Relaxed structures from a DFT study of Fe on Si's site at the 30° Shockley partial in Si (Fd-3m)

They can include metastable forms and reference structures, such as a clean host or a free molecule. Learned potentials proposed many of the starting structures, and made any amorphous part.

The defect in the dipole's cell (FeSi575, charge -2, net moment 3.4 μB), relaxed in r2SCAN:
576
Lattice="20.5541 -18.8822 0.9265 19.5229 18.8822 -0.7957 0 0 15.3992" pbc="T T T"
Si 11.989 9.031 -0.312
Si 27.566 9.821 -0.274
Si 16.495 5.888 -0.153
Si 25.38 6.669 -0.186
Si 25.36 9.018 -0.191
Si 14.229 9.811 -0.202
Si 14.254 12.179 -0.181
Si 16.548 3.532 -0.085
Si 23.223 3.529 -0.077
Si 23.169 5.881 -0.131
Si 18.721 6.667 -0.127
Si 18.702 9.024 -0.142
Si 20.927 9.806 -0.139
Si 20.937 12.163 -0.11
Si 23.157 12.948 -0.136
Si 16.496 12.954 -0.118
Si 23.194 15.305 -0.068
Si 21.015 2.74 -0.048
Si 16.556 15.314 -0.047
Si 18.798 16.106 -0.021
Si 12.383 -0.413 0.147
Si 18.918 -0.399 0.086
Si 14.554 0.388 0.075
Si 21.123 0.385 0.065
Si 19.054 -2.753 0.19
Si 12.428 -2.781 0.272
Si 25.746 -2.75 0.277
Si 28.088 -6.664 0.422
Si 10.29 -6.036 0.434
Si 10.288 -3.727 0.438
Si 30.333 -5.877 0.548
Si 30.344 -3.51 0.509
Si 8.05 -6.729 0.551
Si 5.879 -2.774 0.669
Si 32.598 -2.732 0.839
Si 5.955 -0.393 0.848
Si 3.79 0.409 0.936
Si 39.54 -0.407 1.056
Si 37.344 0.395 1.099
Si 4.065 2.764 1.161
Si 6.333 3.529 1.246
Si 32.794 -0.381 1.254
Si 6.377 5.894 1.324
Si 33.1 3.599 1.411
Si 33.126 5.938 1.464
Si 8.626 6.648 1.524
Si 30.89 2.855 1.614
Si 28.697 6.699 1.583
Si 28.687 9.041 1.617
Si 10.88 9.825 1.598
Si 9.19 -0.624 1.72
Si 10.95 2.694 1.682
Si 26.547 3.517 1.75
Si 13.133 5.88 1.683
Si 26.501 5.876 1.719
Si 15.353 9.03 1.736
Si 24.251 9.799 1.742
Si 13.174 3.517 1.765
Si 19.838 5.88 1.807
Si 15.364 6.668 1.758
Si 22.055 6.664 1.794
Si 22.034 9.017 1.782
Si 17.586 9.81 1.78
Si 24.253 12.148 1.77
Si 17.604 12.169 1.809
Si 19.834 12.953 1.825
Si 28.783 -0.394 1.911
Si 17.675 2.742 1.863
Si 24.34 2.741 1.851
Si 19.892 3.525 1.866
Si 19.886 15.311 1.896
Si 22.112 16.107 1.88
Si 15.599 -0.403 2.047
Si 22.244 -0.404 2
Si 11.251 0.368 2.044
Si 17.804 0.39 2.009
Si 24.436 0.388 1.975
Si 17.956 -16.119 2.082
Si 20.184 -15.322 2.072
Si 20.237 -12.965 2.148
Si 20.178 -3.54 2.126
Si 15.731 -2.757 2.137
Si 22.393 -2.756 2.134
Si 15.815 -12.164 2.196
Si 22.468 -12.181 2.17
Si 15.82 -9.815 2.227
Si 22.487 -9.821 2.203
Si 18.037 -9.031 2.195
Si 18.017 -6.678 2.187
Si 24.708 -6.68 2.235
Si 13.573 -5.911 2.245
Si 20.233 -5.894 2.18
Si 13.532 -3.557 2.198
Si 26.898 -3.528 2.24
Si 30.852 0.596 2.234
Si 11.385 -9.072 2.339
Si 24.719 -9.041 2.254
Si 26.939 -5.89 2.318
Si 9.173 -2.885 2.329
Si 29.125 -2.708 2.329
Si 29.2 -9.853 2.413
Si 11.377 -6.732 2.368
Si 31.456 -6.684 2.494
Si 6.942 -5.957 2.494
Si 6.964 -3.618 2.545
Si 33.7 -5.91 2.667
Si 33.749 -3.544 2.741
Si 7.258 0.364 2.698
Si 36.014 -2.776 2.816
Si 2.716 -0.406 2.853
Si 0.525 0.398 2.899
Si 36.278 -0.418 3.021
Si 34.109 0.38 3.097
Si 7.479 2.705 3.154
Si 34.191 2.761 3.286
Si 32.022 6.712 3.409
Si 9.75 3.433 3.54
Si 29.782 3.707 3.508
Si 9.752 5.824 3.483
Si 29.782 6.017 3.523
Si 11.993 9.022 3.548
Si 11.989 6.645 3.587
Si 27.58 9.807 3.569
Si 14.316 2.735 3.731
Si 27.643 2.757 3.689
Si 16.49 5.883 3.699
Si 23.176 5.883 3.717
Si 18.717 6.665 3.725
Si 25.39 6.667 3.652
Si 18.702 9.023 3.708
Si 25.366 9.019 3.652
Si 14.23 9.812 3.653
Si 20.926 9.807 3.71
Si 14.252 12.181 3.678
Si 20.943 12.165 3.738
Si 16.494 12.954 3.739
Si 23.165 12.953 3.71
Si 27.69 0.388 3.831
Si 21.02 2.741 3.801
Si 16.541 3.525 3.769
Si 23.228 3.53 3.772
Si 16.55 15.313 3.815
Si 23.215 15.31 3.776
Si 18.789 16.106 3.836
Si 18.944 -0.398 3.933
Si 25.514 -0.399 3.93
Si 21.142 0.388 3.917
Si 21.274 -16.116 3.989
Si 16.876 -15.318 4.031
Si 23.517 -15.322 4.02
Si 19.058 -2.752 4.041
Si 14.446 0.385 3.958
Si 16.914 -12.961 4.103
Si 23.576 -12.963 4.098
Si 19.134 -12.175 4.082
Si 19.146 -9.818 4.116
Si 21.37 -9.035 4.125
Si 21.352 -6.678 4.114
Si 16.906 -5.895 4.113
Si 23.577 -5.898 4.145
Si 16.852 -3.543 4.062
Si 23.524 -3.542 4.082
Si 12.422 -2.777 4.129
Si 25.744 -2.746 4.127
Si 12.233 -0.431 4.053
Si 25.819 -12.187 4.167
Si 12.507 -9.838 4.236
Si 25.845 -9.82 4.192
Si 14.713 -9.033 4.162
Si 14.696 -6.684 4.159
Si 28.084 -9.037 4.31
Si 28.091 -6.658 4.268
Si 10.247 -5.917 4.29
Si 10.23 -3.555 4.302
Si 30.337 -3.452 4.311
Si 8.047 -6.728 4.4
Si 30.331 -5.841 4.368
Si 5.919 -2.793 4.512
Si 6.133 -0.43 4.636
Si 32.627 -2.736 4.658
Si 3.925 0.392 4.74
Si 30.92 0.605 4.695
Si 39.496 -0.407 4.944
Si 32.979 -0.401 4.999
Si 37.305 0.396 4.999
Si 4.084 2.756 5.001
Si 6.347 3.52 5.08
Si 33.127 3.611 5.232
Si 6.386 5.89 5.166
Si 30.925 2.863 5.34
Si 33.137 5.949 5.31
Si 8.632 6.65 5.37
Si 10.873 9.848 5.441
Si 10.922 2.679 5.549
Si 13.124 5.867 5.541
Si 28.69 6.727 5.482
Si 28.685 9.062 5.491
Si 13.158 3.5 5.622
Si 26.537 3.547 5.614
Si 26.494 5.9 5.577
Si 15.358 6.66 5.61
Si 22.058 6.664 5.642
Si 15.352 9.023 5.587
Si 22.034 9.016 5.631
Si 17.586 9.805 5.631
Si 24.249 9.799 5.586
Si 24.249 12.147 5.622
Si 28.976 -0.356 5.687
Si 17.681 2.744 5.711
Si 24.339 2.746 5.705
Si 19.896 3.527 5.715
Si 19.84 5.882 5.655
Si 17.609 12.164 5.658
Si 19.839 12.952 5.672
Si 19.895 15.31 5.741
Si 22.124 16.107 5.722
Si 17.828 0.392 5.841
Si 24.438 0.393 5.85
Si 17.953 -16.116 5.941
Si 20.181 -15.318 5.929
Si 15.633 -0.402 5.859
Si 22.244 -0.401 5.866
Si 20.237 -12.961 6.001
Si 15.824 -12.156 6.042
Si 22.467 -12.173 6.023
Si 18.041 -9.026 6.047
Si 18.018 -6.674 6.041
Si 20.235 -5.891 6.034
Si 13.54 -3.557 6.048
Si 20.18 -3.537 5.979
Si 15.738 -2.756 5.981
Si 22.395 -2.753 5.989
Si 11.096 0.348 5.994
Si 15.825 -9.808 6.077
Si 22.49 -9.813 6.054
Si 24.723 -9.031 6.105
Si 24.718 -6.667 6.085
Si 13.58 -5.91 6.088
Si 26.918 -3.504 6.086
Si 11.388 -9.068 6.166
Si 11.382 -6.731 6.17
Si 26.952 -5.873 6.164
Si 29.155 -2.683 6.161
Si 29.2 -9.849 6.262
Si 31.44 -6.65 6.336
Si 6.937 -5.961 6.348
Si 9.146 -2.873 6.307
Si 6.946 -3.624 6.423
Si 33.69 -5.897 6.52
Si 33.729 -3.53 6.601
Si 35.994 -2.766 6.672
Si 2.78 -0.405 6.652
Si 0.588 0.399 6.712
Si 7.094 0.394 6.652
Si 36.168 -0.401 6.909
Si 9.145 -0.62 6.963
Si 33.968 0.423 6.997
Si 7.45 2.725 7.025
Si 34.16 2.786 7.143
Si 29.84 3.565 7.335
Si 9.745 5.833 7.337
Si 32.028 6.72 7.257
Si 9.734 3.445 7.396
Si 29.824 5.92 7.361
Si 11.982 6.655 7.435
Si 11.987 9.037 7.393
Si 27.566 9.825 7.424
Si 27.654 2.773 7.531
Si 16.496 5.888 7.549
Si 25.376 6.682 7.504
Si 25.358 9.027 7.502
Si 14.229 9.813 7.499
Si 14.253 12.18 7.521
Si 27.843 0.426 7.623
Si 14.329 2.734 7.578
Si 16.549 3.532 7.617
Si 23.225 3.529 7.626
Si 23.17 5.883 7.569
Si 18.722 6.668 7.575
Si 18.704 9.024 7.559
Si 20.928 9.807 7.561
Si 20.938 12.163 7.591
Si 23.158 12.948 7.563
Si 16.497 12.954 7.582
Si 23.194 15.304 7.632
Si 25.635 -0.384 7.746
Si 21.018 2.74 7.653
Si 16.557 15.314 7.656
Si 18.8 16.107 7.679
Si 21.289 -16.115 7.834
Si 12.381 -0.413 7.848
Si 18.928 -0.397 7.796
Si 14.552 0.388 7.778
Si 21.137 0.387 7.782
Si 16.862 -15.316 7.885
Si 23.53 -15.322 7.861
Si 23.583 -12.962 7.942
Si 19.133 -12.172 7.934
Si 16.85 -3.537 7.916
Si 23.542 -3.528 7.931
Si 19.059 -2.75 7.895
Si 16.911 -12.958 7.955
Si 25.826 -12.189 8.012
Si 19.15 -9.815 7.967
Si 25.848 -9.819 8.041
Si 14.711 -9.032 8.013
Si 21.375 -9.029 7.976
Si 14.689 -6.682 8.012
Si 21.363 -6.671 7.964
Si 16.9 -5.891 7.965
Si 23.589 -5.887 7.996
Si 12.428 -2.78 7.972
Si 25.767 -2.734 7.977
Si 12.496 -9.817 8.087
Si 28.09 -6.648 8.121
Si 10.29 -6.035 8.133
Si 10.288 -3.726 8.137
Si 28.086 -9.031 8.16
Si 30.322 -5.817 8.224
Si 30.32 -3.422 8.182
Si 8.049 -6.726 8.25
Si 5.879 -2.775 8.37
Si 32.602 -2.714 8.524
Si 5.953 -0.394 8.548
Si 3.788 0.409 8.638
Si 39.556 -0.407 8.756
Si 37.367 0.397 8.802
Si 32.854 -0.37 8.924
Si 4.065 2.765 8.862
Si 6.334 3.532 8.946
Si 6.379 5.898 9.025
Si 33.118 3.617 9.108
Si 33.138 5.954 9.163
Si 8.627 6.655 9.224
Si 30.903 2.909 9.296
Si 28.7 6.721 9.292
Si 28.689 9.057 9.321
Si 10.871 9.857 9.291
Si 9.188 -0.625 9.42
Si 10.95 2.694 9.382
Si 13.133 5.881 9.383
Si 26.497 5.917 9.414
Si 15.352 9.032 9.437
Si 24.252 9.799 9.443
Si 24.354 2.747 9.549
Si 13.173 3.518 9.465
Si 26.538 3.574 9.451
Si 19.839 5.881 9.507
Si 15.364 6.67 9.458
Si 22.057 6.664 9.495
Si 22.035 9.017 9.482
Si 17.586 9.811 9.481
Si 24.254 12.147 9.471
Si 17.603 12.171 9.51
Si 19.834 12.954 9.525
Si 28.826 -0.324 9.64
Si 17.678 2.743 9.563
Si 19.895 3.526 9.567
Si 19.885 15.311 9.598
Si 22.112 16.106 9.581
Si 15.601 -0.402 9.749
Si 22.31 -0.392 9.701
Si 11.248 0.368 9.744
Si 17.805 0.391 9.711
Si 24.53 0.396 9.687
Si 17.963 -16.115 9.783
Si 20.189 -15.318 9.772
Si 20.242 -12.961 9.849
Si 20.196 -3.529 9.828
Si 15.732 -2.755 9.838
Si 22.417 -2.745 9.842
Si 30.919 0.641 9.819
Si 15.825 -12.152 9.895
Si 22.472 -12.174 9.87
Si 15.828 -9.804 9.927
Si 22.493 -9.814 9.904
Si 18.044 -9.022 9.895
Si 18.026 -6.669 9.887
Si 24.72 -6.665 9.938
Si 13.576 -5.906 9.946
Si 20.244 -5.884 9.882
Si 13.533 -3.554 9.898
Si 26.918 -3.5 9.948
Si 11.389 -9.063 10.041
Si 24.725 -9.03 9.955
Si 26.95 -5.867 10.02
Si 9.173 -2.885 10.03
Si 29.133 -2.652 10.044
Si 29.199 -9.842 10.113
Si 11.379 -6.726 10.069
Si 31.439 -6.637 10.188
Si 6.943 -5.958 10.196
Si 6.964 -3.619 10.245
Si 33.694 -5.898 10.362
Si 33.737 -3.535 10.439
Si 7.257 0.365 10.398
Si 36.008 -2.771 10.512
Si 2.716 -0.406 10.556
Si 0.525 0.399 10.605
Si 36.294 -0.417 10.717
Si 34.13 0.381 10.794
Si 7.479 2.706 10.854
Si 34.191 2.76 10.986
Si 32.031 6.722 11.11
Si 9.75 3.435 11.239
Si 29.793 3.726 11.208
Si 9.752 5.827 11.181
Si 29.794 6.03 11.226
Si 11.988 9.034 11.238
Si 11.986 6.653 11.281
Si 14.226 9.818 11.35
Si 27.582 9.807 11.277
Si 14.316 2.735 11.43
Si 27.64 2.82 11.366
Si 16.49 5.884 11.398
Si 23.179 5.882 11.417
Si 18.717 6.666 11.424
Si 25.391 6.672 11.361
Si 18.702 9.023 11.407
Si 25.367 9.022 11.357
Si 20.927 9.807 11.41
Si 14.246 12.188 11.375
Si 20.943 12.165 11.438
Si 16.49 12.957 11.438
Si 23.166 12.95 11.412
Si 21.026 2.742 11.5
Si 16.541 3.526 11.467
Si 23.235 3.528 11.472
Si 16.542 15.317 11.514
Si 23.215 15.308 11.477
Si 18.784 16.107 11.536
Si 18.96 -0.396 11.625
Si 21.164 0.389 11.606
Si 27.847 0.501 11.617
Si 21.274 -16.115 11.691
Si 16.875 -15.316 11.73
Si 23.518 -15.32 11.72
Si 19.064 -2.749 11.739
Si 25.65 -0.354 11.662
Si 14.443 0.385 11.656
Si 16.917 -12.959 11.803
Si 23.578 -12.96 11.798
Si 19.137 -12.17 11.783
Si 19.151 -9.812 11.817
Si 21.376 -9.026 11.825
Si 21.366 -6.667 11.815
Si 16.909 -5.891 11.812
Si 23.593 -5.879 11.848
Si 16.856 -3.54 11.761
Si 23.564 -3.517 11.789
Si 12.421 -2.776 11.829
Si 12.231 -0.43 11.752
Si 25.82 -12.182 11.867
Si 12.513 -9.831 11.937
Si 25.848 -9.813 11.893
Si 14.718 -9.027 11.862
Si 14.699 -6.679 11.859
Si 25.793 -2.711 11.85
Si 28.086 -9.024 12.011
Si 28.096 -6.641 11.973
Si 10.247 -5.916 11.991
Si 10.23 -3.555 12.002
Si 8.047 -6.728 12.103
Si 30.324 -5.792 12.075
Si 30.317 -3.383 12.064
Si 5.919 -2.793 12.212
Si 30.884 0.562 12.215
Si 6.133 -0.431 12.337
Si 32.623 -2.727 12.359
Si 3.925 0.391 12.442
Si 39.486 -0.406 12.65
Si 32.953 -0.392 12.669
Si 37.291 0.395 12.708
Si 4.084 2.756 12.701
Si 6.347 3.52 12.779
Si 33.104 3.589 12.929
Si 6.387 5.89 12.865
Si 30.91 2.793 13.017
Si 33.129 5.931 13.009
Si 8.632 6.651 13.068
Si 10.873 9.849 13.136
Si 10.923 2.68 13.247
Si 13.123 5.87 13.235
Si 28.696 6.714 13.191
Si 28.688 9.051 13.196
Si 13.158 3.502 13.318
Si 26.544 3.543 13.323
Si 26.497 5.894 13.286
Si 15.357 6.662 13.307
Si 22.058 6.663 13.341
Si 15.35 9.025 13.283
Si 22.034 9.015 13.33
Si 17.585 9.806 13.329
Si 24.251 9.796 13.292
Si 24.249 12.145 13.324
Fe 29.082 -0.365 13.44
Si 17.682 2.744 13.408
Si 24.344 2.745 13.407
Si 19.898 3.527 13.413
Si 19.841 5.881 13.354
Si 17.607 12.166 13.356
Si 19.837 12.952 13.371
Si 19.892 15.31 13.439
Si 22.121 16.107 13.421
Si 17.829 0.392 13.53
Si 24.457 0.391 13.542
Si 17.948 -16.117 13.642
Si 20.178 -15.319 13.629
Si 15.634 -0.403 13.553
Si 22.259 -0.399 13.556
Si 20.236 -12.961 13.701
Si 15.817 -12.165 13.741
Si 22.466 -12.172 13.722
Si 18.038 -9.029 13.746
Si 18.018 -6.676 13.739
Si 20.236 -5.891 13.732
Si 13.54 -3.558 13.746
Si 20.183 -3.536 13.676
Si 15.737 -2.756 13.678
Si 22.399 -2.752 13.685
Si 11.096 0.349 13.693
Si 15.822 -9.814 13.777
Si 22.491 -9.812 13.753
Si 24.725 -9.027 13.805
Si 24.725 -6.663 13.787
Si 13.58 -5.911 13.788
Si 26.966 -3.483 13.811
Si 11.388 -9.071 13.867
Si 11.382 -6.733 13.871
Si 26.957 -5.857 13.871
Si 29.2 -9.848 13.958
Si 31.437 -6.65 14.03
Si 9.146 -2.873 14.007
Si 29.204 -2.647 13.994
Si 6.937 -5.961 14.05
Si 6.946 -3.624 14.124
Si 33.685 -5.894 14.222
Si 33.724 -3.526 14.301
Si 35.985 -2.765 14.373
Si 2.776 -0.405 14.353
Si 0.582 0.397 14.414
Si 7.095 0.394 14.351
Si 36.124 -0.397 14.612
Si 9.146 -0.62 14.663
Si 33.904 0.417 14.701
Si 7.45 2.724 14.724
Si 34.143 2.777 14.842
Si 29.829 3.489 15.03
Si 9.745 5.832 15.034
Si 32.017 6.698 14.955
Si 9.735 3.444 15.095
Si 29.822 5.863 15.061
Si 11.984 6.652 15.132
Si 27.645 2.682 15.22
Si 27.776 0.309 15.27
Si 14.329 2.735 15.275
Si 21.286 -16.116 15.533
Si 25.572 -0.401 15.483
Si 16.849 -15.324 15.585
Si 23.528 -15.325 15.56
Si 23.581 -12.965 15.641
Si 19.127 -12.179 15.634
Si 16.845 -3.541 15.613
Si 23.528 -3.543 15.63
Si 16.903 -12.966 15.654
Si 25.823 -12.195 15.71
Si 19.145 -9.822 15.666
Si 25.845 -9.826 15.739
Si 14.704 -9.042 15.712
Si 21.369 -9.037 15.675
Si 14.685 -6.69 15.71
Si 21.355 -6.68 15.663
Si 16.896 -5.896 15.663
Si 23.579 -5.898 15.693
Si 12.49 -9.833 15.786
Si 28.082 -9.042 15.859
